Relaxed structures from a DFT study of B on Al's site in YAl3N4 (Cm)

They can include metastable forms and reference structures, such as a clean host or a free molecule. Learned potentials proposed many of the starting structures, and made any amorphous part.

A periodic cell (Al53BN72Y18), relaxed in r2SCAN:
144
Lattice="-6.4205 -3.2708 -10.0826 -5.9223 -11.4476 0.0128 -11.8446 6.5415 0.0256" pbc="T T T"
Y -12.263 -11.418 -10.068
Y -12.321 -4.873 -10.054
Y -18.337 -3.34 -9.999
Y -12.266 -1.585 -10.038
Y -18.204 3.226 -10.024
Y -18.272 -9.707 -9.947
Y -18.412 -6.606 -9.908
N -12.379 -13.077 -8.763
N -21.777 -8.174 -8.845
N -21.711 -4.93 -8.839
N -12.241 -9.748 -8.741
N -12.14 -6.511 -8.717
N -17.882 -4.967 -8.715
N -12.178 -3.235 -8.702
N -18.072 -1.694 -8.679
N -12.163 0.075 -8.704
N -18.21 1.528 -8.719
N -15.419 -9.806 -8.567
N -9.49 -8.204 -8.606
N -9.537 -4.903 -8.604
N -9.581 -1.622 -8.596
N -15.313 -6.561 -8.544
N -15.354 -3.24 -8.536
N -15.406 0.045 -8.536
N -18.026 -8.161 -8.426
Al -10.614 -13.09 -8.12
Al -10.511 -9.859 -8.05
Al -10.449 -6.55 -7.977
Al -16.183 -4.915 -8.023
Al -10.485 -3.266 -7.955
Al -16.482 1.674 -8.035
Al -16.235 -8.172 -7.865
Al -16.37 -1.618 -7.936
Al -10.464 0.026 -7.943
Al -13.661 -9.815 -7.603
Al -13.576 -6.533 -7.572
Al -7.8 -4.935 -7.623
Al -13.617 -3.207 -7.566
Al -19.572 -1.685 -7.584
Al -7.84 -1.636 -7.627
Al -13.622 0.11 -7.598
B -18.848 -8.191 -7.226
Al -18.739 -5.021 -7.144
N -13.563 -11.444 -6.604
N -13.49 -8.174 -6.623
N -19.156 -6.827 -6.563
N -7.638 -6.589 -6.623
N -13.54 -4.875 -6.591
N -19.356 -3.345 -6.567
N -7.67 -3.288 -6.631
N -13.506 -1.528 -6.601
N -13.326 1.901 -6.634
N -5.128 -1.646 -6.189
N -11.018 -9.841 -6.14
N -11.032 -6.535 -6.1
N -17.065 -4.939 -6.089
N -11.061 -3.257 -6.083
N -16.932 -1.603 -6.061
N -11.005 0.006 -6.063
N -16.977 1.66 -6.128
N -16.745 -8.223 -5.964
Al -11.922 -11.468 -5.622
Al -11.875 -8.196 -5.615
Al -6.014 -6.51 -5.611
Al -11.925 -4.899 -5.556
Al -6.031 -3.26 -5.638
Al -11.912 -1.608 -5.551
Al -17.818 -3.174 -5.461
Al -11.8 1.639 -5.478
Al -17.687 -6.696 -5.358
Y -20.906 -6.558 -5.177
Y -14.99 1.694 -5.145
Y -9.091 -9.823 -5.046
Y -9.11 -6.529 -4.989
Y -15.073 -4.925 -5.015
Y -9.134 -3.268 -4.985
Y -14.999 -1.596 -4.986
Y -9.081 -0.027 -4.956
Y -14.826 -8.218 -4.894
N -8.962 -11.516 -3.756
N -14.93 3.304 -3.751
N -8.995 -8.19 -3.672
N -14.9 -3.282 -3.707
N -14.898 0.108 -3.725
N -12.25 -8.19 -3.554
N -14.885 -6.523 -3.633
N -6.353 -6.51 -3.596
N -9.03 -4.895 -3.627
N -6.342 -3.264 -3.574
N -9.023 -1.662 -3.593
N -6.313 -0.024 -3.565
N -8.962 1.577 -3.577
N -18.13 -6.583 -3.482
N -12.23 -4.902 -3.527
N -18.18 -3.261 -3.543
N -12.251 -1.623 -3.525
N -12.21 1.644 -3.511
Al -7.283 -8.158 -2.917
Al -13.175 -6.52 -2.877
Al -19.121 -4.926 -2.904
Al -7.304 -4.89 -2.93
Al -13.21 -3.272 -2.909
Al -7.29 -1.65 -2.903
Al -13.217 0.028 -2.92
Al -7.24 1.598 -2.876
Al -13.242 3.262 -2.93
Al -16.407 -3.262 -2.602
Al -4.55 -3.26 -2.625
Al -16.408 0.044 -2.623
Al -4.514 -0.034 -2.615
Al -10.469 -8.19 -2.55
Al -16.369 -6.552 -2.522
Al -10.494 -4.904 -2.503
Al -10.503 -1.643 -2.479
Al -10.452 1.632 -2.496
N -16.316 -4.887 -1.662
N -16.305 -1.608 -1.714
N -10.321 -9.846 -1.604
N -4.45 -4.892 -1.622
N -4.422 -1.646 -1.605
N -10.387 -6.564 -1.521
N -10.37 0.008 -1.485
N -10.307 3.281 -1.529
N -10.443 -3.289 -1.443
N -7.834 -8.166 -1.062
N -7.886 -4.9 -1.064
N -13.811 -3.262 -1.082
N -13.8 0.003 -1.083
N -1.91 -0.015 -1.097
N -13.801 3.255 -1.085
N -13.746 -6.513 -1.025
N -7.859 -1.642 -1.025
N -7.801 1.639 -1.006
Al -8.69 -9.82 -0.557
Al -14.751 -4.888 -0.567
Al -2.843 -4.918 -0.589
Al -14.742 -1.635 -0.598
Al -2.806 -1.635 -0.575
Al -8.73 -6.556 -0.533
Al -8.759 -3.275 -0.513
Al -8.72 0.018 -0.505
Al -8.697 3.296 -0.507
Y -5.948 -4.859 0
Y -11.878 3.193 0.016

A periodic cell (Al26BN36Y9, charge -1, atomic moments summing to 0.6 μB), relaxed in r2SCAN:
72
Lattice="0 -9.8123 0 9.1326 0 5.0285 -8.6343 -4.9061 5.0669" pbc="T T T"
N 0.026 -8.09 1.344
N 0.109 -4.885 1.364
N 0.03 -1.701 1.375
Al 1.776 -8.171 2.018
Al 1.781 -1.597 2.036
Al 1.836 -4.892 2.081
Al -1.4 -8.164 2.478
Al -1.37 -4.888 2.481
Al -1.418 -1.653 2.485
Al 4.519 -6.555 2.585
N 4.91 -1.43 3.339
N 4.908 -8.572 3.385
N 4.743 -4.716 3.403
N -1.255 -9.818 3.456
N -1.266 -6.525 3.48
N -1.313 -3.269 3.535
N -4.662 -9.806 3.939
N 1.255 -8.189 3.917
N -4.654 -6.524 3.946
N 1.245 -4.887 3.944
N -4.656 -3.276 3.941
N 1.29 -1.626 3.94
N 7.16 -6.535 3.956
Al -5.553 -11.452 4.449
Al 0.384 -6.548 4.449
Al -5.606 -4.9 4.418
Al 0.382 -9.814 4.456
Al -5.533 -8.159 4.452
Al 6.409 -8.235 4.514
Al 6.311 -4.864 4.456
Al 0.366 -3.253 4.472
Al 6.446 -1.615 4.507
Y 3.275 -8.171 4.859
Y 3.305 -1.618 4.912
Y 3.214 -4.978 4.962
Y -2.754 -9.84 5.071
Y -2.751 -6.463 5.094
Y -2.808 -13.129 5.206
Y -8.46 -4.9 5.153
N -6.23 -4.89 6.246
N 3.324 -9.823 6.299
N -2.548 -8.141 6.327
N 3.355 -6.609 6.347
N 3.349 -3.252 6.292
N -2.649 -11.451 6.473
N -5.873 -11.441 6.473
N 0.066 -9.819 6.502
N 6.001 -8.189 6.509
N -5.826 -8.127 6.513
N 0.118 -6.558 6.478
N 6.01 -4.899 6.494
N 0.079 -3.243 6.494
N 5.988 -1.636 6.487
N -2.513 -4.942 6.613
Al -0.906 -11.445 7.146
Al 5.006 -9.809 7.099
Al -0.856 -8.166 7.108
Al 5.034 -6.551 7.105
Al 5.02 -3.273 7.105
Al -0.722 -4.916 7.199
Al 1.871 -9.817 7.434
Al 1.88 -6.569 7.431
Al 1.872 -3.252 7.412
Al -4.002 -8.051 7.46
B -3.352 -4.971 7.816
N 1.949 -4.905 8.34
N 1.977 -11.45 8.435
N 1.998 -8.19 8.449
N -1.392 -8.166 8.99
N -1.261 -4.925 9.072
Y 0.482 -11.407 10.071
Y 0.519 -8.18 10.077

A periodic cell (Al53BN72Y18, charge -1, atomic moments summing to 0.6 μB), relaxed in r2SCAN:
144
Lattice="-6.4205 -3.2708 -10.0826 -5.9223 -11.4476 0.0128 -11.8446 6.5415 0.0256" pbc="T T T"
Y -12.332 -8.131 -10.067
Y -12.325 -4.865 -10.056
Y -12.296 -1.6 -10.055
Y -18.273 -9.74 -9.98
Y -24.082 -8.153 -10.005
Y -18.295 -3.309 -9.988
Y -18.351 -6.615 -9.882
N -21.751 -8.153 -8.853
N -12.28 -12.99 -8.747
N -12.16 -9.778 -8.737
N -12.176 -6.5 -8.714
N -12.194 -3.229 -8.697
N -18.08 -1.602 -8.737
N -12.139 0.046 -8.725
N -18.194 1.592 -8.73
N -15.382 -9.808 -8.585
N -9.505 -8.143 -8.628
N -15.413 -6.53 -8.553
N -21.379 -4.904 -8.639
N -18.142 -4.946 -8.617
N -9.544 -4.877 -8.61
N -15.444 -3.259 -8.555
N -9.537 -1.619 -8.603
N -15.401 0.053 -8.572
N -18.041 -8.229 -8.456
Al -10.453 -9.807 -8.001
Al -22.383 -6.538 -8.036
Al -10.472 -6.514 -7.981
Al -10.487 -3.246 -7.962
Al -16.389 -1.59 -7.967
Al -10.442 0.021 -7.963
Al -16.46 1.692 -8.042
Al -16.26 -8.187 -7.882
Al -16.412 -4.91 -7.923
Al -13.617 -9.802 -7.605
Al -13.639 -6.504 -7.59
Al -7.789 -4.881 -7.636
Al -13.667 -3.225 -7.586
Al -19.566 -1.565 -7.616
Al -7.78 -1.602 -7.627
Al -13.608 0.084 -7.617
Al -19.637 -4.938 -7.464
B -18.895 -8.276 -7.26
N -19.406 -3.158 -6.656
N -13.321 1.796 -6.674
N -13.536 -11.42 -6.604
N -13.493 -8.153 -6.643
N -19.266 -6.986 -6.609
N -7.623 -6.493 -6.631
N -13.53 -4.868 -6.6
N -7.637 -3.244 -6.641
N -13.512 -1.55 -6.614
N -5.123 -1.637 -6.166
N -11.02 -9.802 -6.124
N -11.024 -6.516 -6.104
N -16.979 -4.913 -6.06
N -11.038 -3.25 -6.088
N -16.943 -1.591 -6.104
N -10.987 -0.003 -6.084
N -16.941 1.674 -6.132
N -16.772 -8.206 -6.001
Al -11.902 -11.447 -5.613
Al -11.88 -8.17 -5.609
Al -11.919 -4.887 -5.572
Al -6.004 -3.251 -5.63
Al -17.845 -3.233 -5.596
Al -11.908 -1.612 -5.567
Al -17.839 0.045 -5.602
Al -17.762 -6.606 -5.513
Al -11.792 1.64 -5.512
Y -20.894 -6.526 -5.151
Y -9.057 -9.879 -5.082
Y -14.95 1.709 -5.142
Y -9.098 -6.55 -5.003
Y -15.035 -4.9 -4.994
Y -9.108 -3.282 -4.999
Y -15.023 -1.596 -5.013
Y -9.069 -0.034 -4.975
Y -14.865 -8.203 -4.931
N -8.968 -11.505 -3.68
N -8.995 -8.21 -3.69
N -14.878 -3.241 -3.682
N -14.89 0.094 -3.728
N -14.917 3.284 -3.725
N -12.241 -8.182 -3.553
N -14.868 -6.527 -3.645
N -6.327 -6.522 -3.586
N -9.008 -4.91 -3.635
N -18.164 -3.253 -3.574
N -6.329 -3.268 -3.57
N -9.006 -1.673 -3.612
N -6.313 -0.016 -3.562
N -8.962 1.584 -3.615
N -18.134 -6.56 -3.537
N -12.22 -4.891 -3.536
N -12.23 -1.616 -3.533
N -12.205 1.645 -3.537
Al -7.288 -8.179 -2.961
Al -13.225 3.285 -2.956
Al -13.171 -6.522 -2.893
Al -19.112 -4.917 -2.913
Al -7.285 -4.898 -2.927
Al -13.188 -3.254 -2.904
Al -7.28 -1.65 -2.91
Al -13.201 0.031 -2.929
Al -7.249 1.608 -2.897
Al -10.455 -8.194 -2.564
Al -16.381 -6.54 -2.575
Al -16.4 -3.251 -2.61
Al -4.53 -3.26 -2.618
Al -16.379 0.039 -2.608
Al -4.518 -0.025 -2.601
Al -10.483 -4.898 -2.519
Al -10.489 -1.644 -2.499
Al -10.449 1.631 -2.525
N -16.294 -4.886 -1.678
N -10.328 -9.837 -1.587
N -4.433 -4.895 -1.614
N -16.253 -1.611 -1.639
N -4.42 -1.645 -1.591
N -10.304 3.287 -1.578
N -10.373 -6.554 -1.542
N -10.417 -3.279 -1.462
N -10.361 0.002 -1.515
N -7.847 -8.166 -1.087
N -7.857 -4.896 -1.052
N -13.759 -3.262 -1.059
N -13.764 0.021 -1.074
N -1.877 0.002 -1.074
N -13.79 3.278 -1.095
N -13.746 -6.515 -1.043
N -7.852 -1.636 -1.035
N -7.822 1.637 -1.028
Al -8.699 -9.822 -0.562
Al -14.722 -4.886 -0.578
Al -2.819 -4.892 -0.59
Al -14.658 -1.628 -0.574
Al -2.793 -1.614 -0.579
Al -8.731 -6.544 -0.549
Al -8.752 -3.263 -0.508
Al -8.732 0.009 -0.511
Al -8.706 3.299 -0.537
Y -5.901 -8.124 -0.034
Y -11.861 3.273 -0.027

A periodic cell (Al26BN36Y9, charge +4), relaxed in HSE06:
72
Lattice="0 -9.8123 0 9.1326 0 5.0285 -8.6343 -4.9061 5.0669" pbc="T T T"
Y 0.247 -9.799 0.179
N 0.131 -8.071 1.4
N 0.143 -4.909 1.381
N 0.136 -1.705 1.397
Al 1.846 -4.842 2.129
Al 1.751 -1.845 2.203
Al 1.601 -7.663 2.317
Al -1.374 -8.161 2.507
Al -1.34 -4.898 2.52
Al -1.357 -1.649 2.506
B 4.662 -9.848 2.823
N 4.913 -8.493 3.291
N 4.924 -1.373 3.312
N -1.152 -9.804 3.433
N 4.707 -4.899 3.443
N -1.305 -6.535 3.584
N -1.319 -3.266 3.585
N -4.596 -9.829 3.948
N -4.551 -6.581 3.898
N -4.593 -3.287 3.945
N 1.249 -4.891 3.993
N 1.348 -1.647 4.028
N 1.32 -8.098 4.078
Al -5.5 -4.953 4.05
Al -5.492 -11.444 4.444
Al -5.479 -8.203 4.431
Al 0.434 -9.801 4.503
Al 6.48 -8.257 4.457
Al 6.317 -4.902 4.476
Al 0.367 -3.259 4.528
Al 6.493 -1.574 4.477
Al 0.348 -6.497 4.583
Y -2.66 -9.813 5.003
Y 3.369 -8.201 4.969
Y 3.368 -1.636 4.98
Y 3.194 -4.91 5.067
Y -2.768 -6.407 5.21
Y -2.784 -3.409 5.244
N -5.731 -5.212 6.145
N -2.588 -11.493 6.341
N 3.356 -9.82 6.328
N -2.576 -8.123 6.335
N 3.429 -6.596 6.346
N 6.067 -8.21 6.445
N 3.433 -3.236 6.362
N 0.083 -9.812 6.515
N 0.112 -6.554 6.536
N -4.559 -4.931 6.482
N 6.072 -4.912 6.492
N 0.121 -3.248 6.522
N 6.067 -1.619 6.462
N -5.788 -11.407 6.61
N -5.779 -8.162 6.58
Al -0.869 -11.437 7.126
Al 5.078 -9.823 7.103
Al -0.867 -8.19 7.136
Al 5.161 -6.579 7.07
Al 5.158 -3.253 7.098
Al 1.949 -12.951 7.427
Al 1.942 -6.691 7.416
Al -4.017 -11.426 7.491
Al 1.889 -9.818 7.466
Al -4.011 -8.188 7.482
Al -0.084 -4.902 7.461
N 1.851 -4.919 8.273
N 2.014 -11.43 8.503
N 2.02 -8.208 8.496
N -1.474 -11.462 8.969
N -1.444 -8.172 8.982
N -1.134 -4.908 9.04
Y 0.453 -11.402 10.054
Y 0.486 -8.197 10.08

A periodic cell (Al26BN36Y9, charge +3, net moment 1 μB), relaxed in HSE06:
72
Lattice="0 -9.8123 0 9.1326 0 5.0285 -8.6343 -4.9061 5.0669" pbc="T T T"
Y 0.247 -9.812 0.176
N 0.126 -8.092 1.399
N 0.127 -4.908 1.387
N 0.126 -1.721 1.398
Al 1.836 -4.904 2.127
Al 1.775 -8 2.163
Al 1.781 -1.798 2.157
Al -1.359 -8.161 2.508
Al -1.349 -4.909 2.528
Al -1.358 -1.66 2.508
B 4.652 -9.813 2.779
N 4.917 -8.467 3.306
N 4.918 -1.348 3.304
N -1.152 -9.816 3.438
N 4.705 -4.909 3.44
N -1.323 -6.543 3.591
N -1.325 -3.277 3.592
N -4.592 -6.55 3.939
N -4.595 -3.26 3.938
N -4.594 -9.81 3.956
N 1.355 -8.149 4.005
N 1.252 -4.903 3.987
N 1.354 -1.657 4.003
Al -5.525 -4.907 4.215
Al -5.489 -11.432 4.465
Al 0.451 -9.81 4.486
Al -5.488 -8.19 4.465
Al 6.487 -8.248 4.464
Al 0.375 -6.541 4.513
Al 6.317 -4.905 4.478
Al 0.374 -3.266 4.511
Al 6.487 -1.562 4.465
Y -2.653 -9.813 5.011
Y 3.368 -8.196 4.969
Y 3.366 -1.621 4.965
Y 3.191 -4.908 5.069
Y -2.8 -6.392 5.247
Y -2.805 -3.419 5.247
N -2.577 -11.496 6.345
N 3.358 -9.816 6.332
N -2.577 -8.129 6.345
N 3.431 -6.594 6.346
N -5.94 -4.922 6.259
N 3.431 -3.222 6.344
N -4.562 -4.901 6.449
N 0.092 -9.811 6.512
N 6.063 -8.199 6.463
N 0.136 -6.566 6.518
N 6.062 -4.907 6.499
N 0.134 -3.244 6.517
N 6.064 -1.614 6.465
N -5.782 -11.446 6.575
N -5.783 -8.176 6.575
Al -0.856 -11.437 7.128
Al 5.077 -9.814 7.109
Al -0.856 -8.185 7.13
Al 5.143 -6.563 7.103
Al 5.144 -3.25 7.103
Al 1.963 -12.952 7.434
Al 1.962 -6.679 7.434
Al -0.074 -4.905 7.446
Al -4.021 -11.444 7.485
Al 1.894 -9.816 7.471
Al -4.022 -8.188 7.483
N 1.855 -4.91 8.272
N 2.021 -11.425 8.505
N 2.022 -8.206 8.505
N -1.453 -11.455 8.978
N -1.453 -8.166 8.98
N -1.135 -4.905 9.022
Y 0.476 -11.419 10.081
Y 0.478 -8.206 10.082

A periodic cell (Al26BN36Y9, charge +2), relaxed in HSE06:
72
Lattice="0 -9.8123 0 9.1326 0 5.0285 -8.6343 -4.9061 5.0669" pbc="T T T"
Y 0.251 -9.813 0.179
N 0.117 -8.094 1.403
N 0.121 -4.908 1.388
N 0.121 -1.721 1.402
Al 1.817 -8.077 2.116
Al 1.835 -4.906 2.124
Al 1.82 -1.734 2.115
Al -1.361 -8.153 2.512
Al -1.354 -4.908 2.538
Al -1.359 -1.664 2.509
B 4.671 -9.81 2.692
N 4.915 -8.471 3.313
N 4.917 -1.344 3.302
N -1.158 -9.815 3.44
N 4.7 -4.912 3.445
N -1.335 -6.536 3.597
N -1.333 -3.278 3.592
N -4.606 -6.566 3.93
N -4.608 -3.242 3.924
N -4.595 -9.81 3.954
N 1.35 -8.154 3.986
N 1.248 -4.904 3.983
N 1.352 -1.653 3.985
Al -5.474 -4.904 4.367
Al -5.49 -11.428 4.47
Al 0.453 -9.811 4.474
Al 6.476 -8.252 4.462
Al -5.49 -8.195 4.471
Al 0.369 -6.548 4.502
Al 6.315 -4.906 4.481
Al 0.37 -3.26 4.501
Al 6.477 -1.557 4.458
Y 3.36 -1.61 4.948
Y -2.655 -9.817 5.013
Y 3.358 -8.202 4.954
Y 9.114 -6.519 5.024
Y 9.114 -3.296 5.024
Y 3.18 -4.908 5.067
Y -2.845 -6.395 5.278
Y -2.847 -3.423 5.269
N 3.355 -9.815 6.331
N 3.43 -6.6 6.333
N -6.017 -4.906 6.322
N -4.466 -4.889 6.342
N 3.43 -3.214 6.327
N -2.573 -11.489 6.356
N -2.572 -8.147 6.356
N 0.095 -9.813 6.513
N 6.059 -8.198 6.469
N 0.147 -6.569 6.521
N 6.055 -4.906 6.501
N 0.147 -3.243 6.519
N 6.061 -1.612 6.467
N -5.782 -11.447 6.566
N -5.78 -8.178 6.568
Al -0.852 -11.443 7.131
Al 5.075 -9.812 7.108
Al -0.851 -8.184 7.131
Al 5.132 -6.563 7.109
Al 5.133 -3.247 7.105
Al -0.064 -4.905 7.447
Al 1.988 -12.964 7.451
Al -4.022 -11.458 7.49
Al 1.892 -9.816 7.471
Al -4.021 -8.179 7.489
Al 1.986 -6.665 7.454
N 1.864 -4.908 8.287
N 2.021 -11.423 8.508
N 2.021 -8.209 8.509
N -1.45 -11.455 8.985
N -1.451 -8.167 8.985
N -1.136 -4.904 9.017

A periodic cell (Al26BN36Y9), relaxed in HSE06:
72
Lattice="0 -9.8123 0 9.1326 0 5.0285 -8.6343 -4.9061 5.0669" pbc="T T T"
N 0.043 -8.101 1.346
N 0.043 -1.719 1.346
N 0.133 -4.91 1.365
Al 1.787 -8.199 2.027
Al 1.787 -1.615 2.026
Al 1.849 -4.908 2.105
Al -1.384 -8.164 2.478
Al -1.349 -4.909 2.486
Al -1.385 -1.655 2.478
N -1.224 -9.816 3.446
N 4.881 -8.442 3.379
N 4.689 -4.909 3.434
N 4.883 -1.382 3.375
N -1.278 -6.536 3.511
N -1.277 -3.282 3.51
N 1.297 -8.185 3.933
N 1.299 -1.628 3.934
N -4.652 -9.812 3.954
N -4.639 -6.533 3.955
N 1.263 -4.907 3.965
N -4.638 -3.28 3.955
Al -5.598 -4.906 4.424
Al -5.526 -11.461 4.47
Al 0.398 -9.814 4.458
Al -5.526 -8.165 4.47
Al 6.429 -8.215 4.525
Al 0.382 -6.559 4.467
Al 6.298 -4.908 4.471
Al 0.382 -3.255 4.467
Al 6.429 -1.602 4.523
Y 3.281 -8.215 4.931
Y 3.285 -1.6 4.929
Y -2.722 -9.818 5.035
Y -2.759 -6.482 5.149
Y -8.443 -4.91 5.149
Y 3.182 -4.909 5.056
Y -2.759 -3.333 5.147
N -6.225 -4.906 6.246
N 3.328 -9.815 6.322
N 3.369 -6.602 6.319
N 3.368 -3.212 6.318
N -2.571 -11.459 6.377
N -2.57 -8.174 6.376
N 0.088 -9.814 6.515
N 6.004 -8.185 6.508
N 0.105 -6.563 6.496
N 6.013 -4.907 6.5
N 0.105 -3.252 6.495
N 6.003 -1.63 6.506
N -5.805 -11.472 6.551
N -5.807 -8.155 6.552
N -2.535 -4.907 6.635
Al -0.865 -11.449 7.128
Al 5.027 -9.813 7.113
Al -0.863 -8.18 7.128
Al 5.052 -6.552 7.123
Al 5.051 -3.261 7.122
Al -0.727 -4.907 7.211
Al 1.882 -6.576 7.44
Al 1.883 -3.241 7.44
Al -4.018 -11.508 7.501
Al 1.878 -9.815 7.467
Al -4.016 -8.122 7.501
B -3.373 -4.91 7.828
N 1.965 -4.908 8.333
N 1.998 -11.448 8.474
N 1.999 -8.182 8.474
N -1.452 -11.444 9.005
N -1.451 -8.185 9.005
N -1.278 -4.908 9.082
Y 0.485 -11.425 10.075
Y 0.486 -8.207 10.075

A periodic cell (Al26BN36Y9, charge -1, net moment 1 μB), relaxed in HSE06:
72
Lattice="0 -9.8123 0 9.1326 0 5.0285 -8.6343 -4.9061 5.0669" pbc="T T T"
N -0.105 -8.144 1.304
N -0.01 -4.836 1.362
N 0.023 -1.693 1.429
Al 1.689 -8.137 1.956
Al 1.754 -4.917 2.031
Al 1.783 -1.592 2.062
Al -1.426 -8.182 2.537
Al -1.409 -4.878 2.537
Al -1.421 -1.66 2.54
Al 5.284 -6.595 3.017
N 4.944 -1.431 3.38
N -1.275 -9.825 3.526
N 5.067 -8.577 3.483
N -1.268 -6.53 3.515
N 4.884 -4.698 3.493
N -1.346 -3.273 3.612
N -4.681 -9.826 3.948
N 1.27 -8.172 3.875
N 1.258 -4.898 3.918
N -4.691 -13.069 3.956
N -4.647 -6.524 3.956
N 7.097 -6.537 3.977
N 1.309 -1.623 3.964
Al -5.651 -11.446 4.421
Al -5.613 -4.899 4.415
Al 0.393 -9.801 4.458
Al -5.523 -8.166 4.456
Al 0.392 -6.548 4.45
Al 0.371 -3.265 4.478
Al 6.392 -4.773 4.613
Al 6.471 -1.63 4.554
Al 6.516 -8.317 4.685
Y 3.312 -8.18 4.806
Y 3.251 -4.987 4.915
Y 3.323 -1.63 4.93
Y -8.6 -11.396 5.078
Y -2.786 -9.856 5.115
Y -8.56 -8.143 5.068
Y -2.748 -6.468 5.119
Y -8.433 -4.939 5.158
Y -2.862 -13.124 5.263
N -6.278 -11.423 6.229
N -6.253 -4.879 6.244
N 3.349 -9.799 6.268
N 3.35 -6.621 6.303
N 3.37 -3.29 6.268
N -2.53 -8.151 6.352
N -2.47 -11.459 6.481
N 0.121 -9.785 6.488
N -5.825 -8.14 6.538
N 0.135 -6.567 6.476
N 0.139 -3.283 6.485
N 5.992 -1.643 6.52
N 5.998 -8.205 6.587
N -2.482 -4.946 6.637
N 6.003 -4.89 6.562
Al -0.721 -11.449 7.111
Al 5.001 -9.816 7.123
Al -0.827 -8.168 7.122
Al 5.014 -6.557 7.111
Al 5.012 -3.274 7.139
Al -0.684 -4.929 7.205
Al 1.895 -9.796 7.405
Al 1.898 -6.581 7.414
Al 1.896 -3.284 7.389
Al -3.958 -8.067 7.513
B -3.254 -4.98 7.881
N 1.906 -11.452 8.34
N 1.955 -4.925 8.335
N 2.022 -8.191 8.445
N -1.326 -8.143 9.026
N -1.222 -4.973 9.092

A periodic cell (Al26BN36Y9, charge +1, net moment 1 μB), relaxed in HSE06:
72
Lattice="0 -9.8123 0 9.1326 0 5.0285 -8.6343 -4.9061 5.0669" pbc="T T T"
N 0.077 -8.141 1.329
N 0.075 -1.68 1.33
N 0.141 -4.91 1.357
Al 1.768 -8.12 2.079
Al 1.849 -4.907 2.108
Al 1.766 -1.694 2.079
Al -1.372 -8.176 2.472
Al -1.346 -4.911 2.476
Al -1.373 -1.647 2.472
N -1.217 -9.818 3.443
N 4.854 -8.444 3.369
N 4.69 -4.909 3.43
N 4.855 -1.376 3.367
N -1.265 -6.545 3.489
N -1.266 -3.277 3.49
N 1.297 -8.174 3.949
N 1.298 -1.638 3.949
N -4.653 -9.811 3.959
N -4.641 -6.53 3.961
N 1.265 -4.905 3.964
N -4.642 -3.281 3.96
Al -5.584 -4.906 4.325
Al -5.532 -11.456 4.466
Al 0.4 -9.813 4.464
Al -5.532 -8.168 4.467
Al 6.398 -8.199 4.516
Al 0.38 -6.548 4.472
Al 6.298 -4.906 4.468
Al 0.379 -3.265 4.473
Al 6.399 -1.615 4.516
Y 3.282 -8.215 4.947
Y 3.284 -1.602 4.945
Y -2.719 -9.815 5.035
Y -2.743 -6.48 5.13
Y -8.529 -4.911 5.078
Y 3.188 -4.908 5.054
Y -2.746 -3.337 5.129
N 3.325 -9.816 6.335
N 3.369 -6.596 6.33
N -6.224 -4.906 6.286
N 3.368 -3.219 6.33
N -2.577 -11.462 6.372
N -2.577 -8.168 6.372
N 0.084 -9.813 6.508
N 6.012 -8.186 6.501
N 0.093 -6.556 6.495
N 6.017 -4.907 6.497
N 0.092 -3.258 6.495
N 6.01 -1.629 6.5
N -5.807 -11.471 6.557
N -5.808 -8.155 6.557
N -2.57 -4.908 6.622
Al -0.872 -11.444 7.126
Al 5.028 -9.813 7.117
Al -0.871 -8.182 7.126
Al 5.061 -6.55 7.114
Al 5.06 -3.263 7.113
Al -0.755 -4.907 7.179
Al 1.872 -6.585 7.432
Al 1.871 -3.234 7.432
Al -4.017 -11.502 7.5
Al 1.868 -9.817 7.47
Al -4.018 -8.129 7.5
B -3.387 -4.91 7.829
N 1.948 -4.91 8.345
N 1.988 -11.451 8.476
N 1.989 -8.181 8.476
N -1.457 -11.447 9.003
N -1.455 -8.177 9.003
N -1.316 -4.906 9.062
Y 0.477 -11.426 10.072
Y 0.48 -8.206 10.071

A periodic cell (Al26BN36Y9, charge -2), relaxed in HSE06:
72
Lattice="0 -9.8123 0 9.1326 0 5.0285 -8.6343 -4.9061 5.0669" pbc="T T T"
Y 0.006 -6.498 0.015
N -0.069 -8.132 1.332
N -0.029 -4.836 1.369
N 0.058 -1.684 1.426
Al 1.725 -8.106 1.965
Al 1.738 -4.923 2.023
Al 1.814 -1.587 2.06
Al -1.412 -8.159 2.538
Al -1.42 -4.849 2.55
Al -1.405 -1.645 2.511
Al 5.084 -6.43 2.998
N 5.017 -1.722 3.254
N -1.226 -9.821 3.492
N -1.285 -6.5 3.534
N 4.904 -4.633 3.522
N -1.334 -3.234 3.617
N -4.676 -13.033 3.942
N -4.676 -9.807 3.935
N 4.945 -9.232 3.921
N 1.263 -8.147 3.885
N 1.255 -4.879 3.917
N 7.071 -6.584 3.963
N -4.619 -6.503 3.97
N 1.372 -1.603 3.962
Al -5.664 -11.418 4.403
Al -5.51 -8.154 4.434
Al -5.589 -4.872 4.4
Al 0.423 -9.793 4.455
Al 0.385 -6.526 4.456
Al 0.393 -3.228 4.48
Al 6.506 -1.661 4.512
Al 6.412 -4.786 4.605
Al 6.434 -8.393 4.663
Y 3.31 -8.116 4.8
Y 3.453 -11.285 4.867
Y 3.256 -4.918 4.921
Y -2.755 -9.912 5.037
Y -8.527 -8.141 5.076
Y -2.739 -6.466 5.171
Y -8.393 -4.913 5.165
Y -2.869 -13.141 5.286
N -6.304 -11.395 6.189
N -6.212 -4.866 6.243
N 3.366 -3.178 6.229
N 3.303 -9.739 6.325
N -2.511 -8.233 6.272
N 3.365 -6.546 6.321
N -2.546 -11.465 6.503
N 0.099 -9.803 6.484
N -5.832 -8.163 6.499
N 0.112 -6.555 6.471
N 0.109 -3.27 6.478
N 6.004 -1.621 6.489
N 6.016 -8.172 6.605
N 6.004 -4.858 6.561
N -2.546 -4.912 6.722
Al -0.793 -11.459 7.141
Al 4.979 -9.765 7.093
Al -0.831 -8.196 7.108
Al 5.03 -6.527 7.116
Al 5.002 -3.227 7.114
Al -0.708 -4.915 7.225
Al 1.861 -9.784 7.412
Al -3.976 -8.179 7.416
Al 1.901 -6.542 7.412
Al 1.895 -3.231 7.36
B -3.321 -5.231 7.944
N 1.985 -4.875 8.322
N 1.882 -11.434 8.353
N 2.024 -8.149 8.44
N -1.266 -8.188 9.013
N -1.134 -5.011 9.085
